Relaxed structures: P2/c ScTaO4(110) on F-43m SiC(110)

1 cell of ScTaO4(110) on 3 of SiC(110), with [001] along [1-1-2]; the film is strained by +4.5% and +1.1% in the plane and −2.3% along its normal. The learned potential PET-MAD placed the film on the substrate, for up to three pairs of terminations. DFT then relaxed up to 6 Å on each side of the interface, with the rest of the substrate held and the rest of the film rigid, and the same atoms of each slab alone.

The interface (36 C, 40 O, 10 Sc, 36 Si and 10 Ta atoms), relaxed in r2SCAN+rVV10:
132
Lattice="3.0762 4.3503 0 -6.1523 4.3503 0 0 0 50.4" pbc="T T F"
C -0.002 1.129 7.09
C -3.079 5.479 7.09
C -0.002 5.479 7.09
Si -1.542 1.952 7.327
Si -4.618 6.303 7.327
Si -1.542 6.303 7.327
Si -0.001 0.003 8.559
C -4.616 3.291 8.597
C -1.54 3.291 8.597
C 1.536 3.291 8.597
Si -3.077 4.353 8.559
Si -0.001 4.353 8.559
C -0.002 1.084 10.141
C -3.078 5.435 10.141
C -0.002 5.435 10.141
Si -1.539 2.173 10.168
Si 1.537 2.173 10.168
Si -1.539 6.523 10.168
Si -0.001 0.002 11.682
C -4.616 3.267 11.686
C -1.54 3.267 11.686
C 1.536 3.267 11.686
Si -3.077 4.353 11.682
Si -0.001 4.353 11.682
C 0 1.088 13.221
Si -1.538 2.175 13.221
Si 1.538 2.175 13.221
C -3.076 5.438 13.221
C 0 5.438 13.221
Si -1.538 6.525 13.221
Si 0 0 14.759
C -4.614 3.263 14.759
C -1.538 3.263 14.759
C 1.538 3.263 14.759
Si -3.076 4.35 14.759
Si 0 4.35 14.759
C 0 1.088 16.297
Si -1.538 2.175 16.297
Si 1.538 2.175 16.297
C -3.076 5.438 16.297
C 0 5.438 16.297
Si -1.538 6.525 16.297
Si 0 0 17.835
C -4.614 3.263 17.835
C -1.538 3.263 17.835
C 1.538 3.263 17.835
Si -3.076 4.35 17.835
Si 0 4.35 17.835
C -0.001 1.085 19.369
Si -1.536 2.175 19.369
C -3.072 5.442 19.381
C -0.002 5.442 19.376
Si -4.614 6.524 19.37
Si -1.538 6.537 19.391
C 1.537 3.243 20.904
C -4.606 3.271 20.938
C -1.543 3.258 20.908
Si -0.002 4.336 20.891
Si -3.069 4.365 20.926
Si -3.08 8.688 20.901
C -0.016 1.083 22.432
Si -1.535 2.144 22.438
C -3.042 5.464 22.489
C -0.026 5.47 22.476
Si -4.618 6.495 22.476
Si -1.55 6.588 22.545
Si 0.016 4.096 23.697
C 1.521 3.24 23.938
Si -3.011 4.275 23.925
Si 2.988 4.276 23.887
C -1.527 3.204 23.961
C -4.627 3.401 24.021
O -0.126 0.766 25.436
O -2.899 4.82 25.534
Sc -1.177 2.438 26.078
Ta -4.617 4.322 26.178
O 0.174 3.63 26.738
O -1.608 7.019 26.884
O -2.135 1.757 27.809
O -4.353 5.393 27.75
Ta 0.635 4.172 28.468
Sc -2.554 6.284 28.466
O 2.504 3.842 28.564
O -1.579 4.467 28.652
O -0.019 2.581 29.425
O -4.094 3.185 29.48
Ta -2.251 2.876 29.578
Sc -5.291 5.034 29.644
O 0.638 5.293 30.194
O -3.495 5.956 30.315
O -1.868 3.52 31.333
O -2.884 8.558 31.436
Sc -0.049 4.448 31.999
Ta -3.063 6.606 32.048
O 0.897 2.578 32.217
O -1.206 6.299 32.195
O -1.637 1.304 33.015
O -3.744 5.024 32.995
Ta 0.222 1 33.166
Sc -2.795 3.154 33.215
O -3.036 7.745 33.776
O -0.977 4.087 33.88
O 0.656 1.644 34.914
O -0.36 6.682 35.017
Ta -0.539 4.731 35.629
Sc -3.677 6.923 35.58
O 1.318 4.423 35.776
O -2.731 5.053 35.798
O -1.221 3.149 36.576
O -5.265 3.779 36.596
Ta -3.407 3.474 36.747
Sc -0.271 1.279 36.796
O -0.512 5.87 37.357
O 1.547 2.211 37.461
O -2.977 4.13 38.477
O 2.136 4.778 38.598
Sc -1.18 5.051 39.144
Ta 1.92 2.857 39.215
O -0.279 3.171 39.384
O -2.377 6.917 39.382
O -4.907 5.604 40.129
O 0.285 6.236 40.139
Ta -0.938 1.568 40.336
Sc -3.934 3.767 40.334
O 1.832 3.977 40.993
O -2.217 4.779 41.009
O -0.486 2.1 42.061
O -1.208 7.347 42.151
Ta -1.913 5.734 42.604
Sc 0.944 3.266 42.689
O -0.489 4.695 43.321
O -3.598 6.329 43.25

The strained slab of P2/c ScTaO4(110) alone (40 O, 10 Sc and 10 Ta atoms), relaxed in r2SCAN+rVV10:
60
Lattice="3.0762 4.3503 0 -6.1523 4.3503 0 0 0 32" pbc="T T F"
O 0.202 1.05 7.073
O -2.845 3.772 7.148
Sc -1.241 2.48 7.698
Ta -4.533 4.36 7.791
O 0.187 3.638 8.333
O -2.154 7.096 8.254
O -2.119 1.761 9.402
O -4.23 5.3 9.389
Ta 0.638 4.173 10.061
Sc -2.515 6.324 10.065
O 2.491 3.85 10.262
O -1.538 4.486 10.271
O -0.014 2.563 11.013
O -4.064 3.167 11.02
Ta -2.209 2.879 11.183
Sc -5.266 5.034 11.253
O 0.646 5.312 11.8
O -3.47 5.961 11.92
O -1.845 3.53 12.936
O -5.937 4.218 13.039
Sc -0.026 4.459 13.601
Ta -3.04 6.617 13.651
O 0.92 2.588 13.82
O -1.183 6.309 13.798
O -1.614 1.315 14.618
O -3.721 5.035 14.598
Ta 0.245 1.01 14.769
Sc -2.772 3.165 14.818
O -3.013 7.756 15.379
O -0.954 4.098 15.483
O 0.678 1.655 16.517
O -0.337 6.693 16.619
Ta -0.516 4.741 17.232
Sc -3.654 6.934 17.182
O 1.341 4.434 17.379
O -2.708 5.063 17.401
O -1.198 3.159 18.179
O -5.242 3.79 18.198
Ta -3.384 3.485 18.35
Sc -0.248 1.29 18.399
O -0.489 5.88 18.96
O 1.57 2.222 19.064
O -2.954 4.141 20.08
O 2.158 4.788 20.201
Sc -1.157 5.062 20.746
Ta 1.943 2.867 20.818
O -0.256 3.182 20.987
O -2.354 6.928 20.985
O -4.884 5.615 21.732
O 0.308 6.246 21.741
Ta -0.915 1.578 21.939
Sc -3.911 3.778 21.937
O 1.854 3.988 22.596
O -2.194 4.79 22.612
O -0.463 2.111 23.664
O -1.185 7.357 23.754
Ta -1.89 5.744 24.206
Sc 0.967 3.276 24.292
O -0.466 4.706 24.924
O -3.575 6.34 24.853
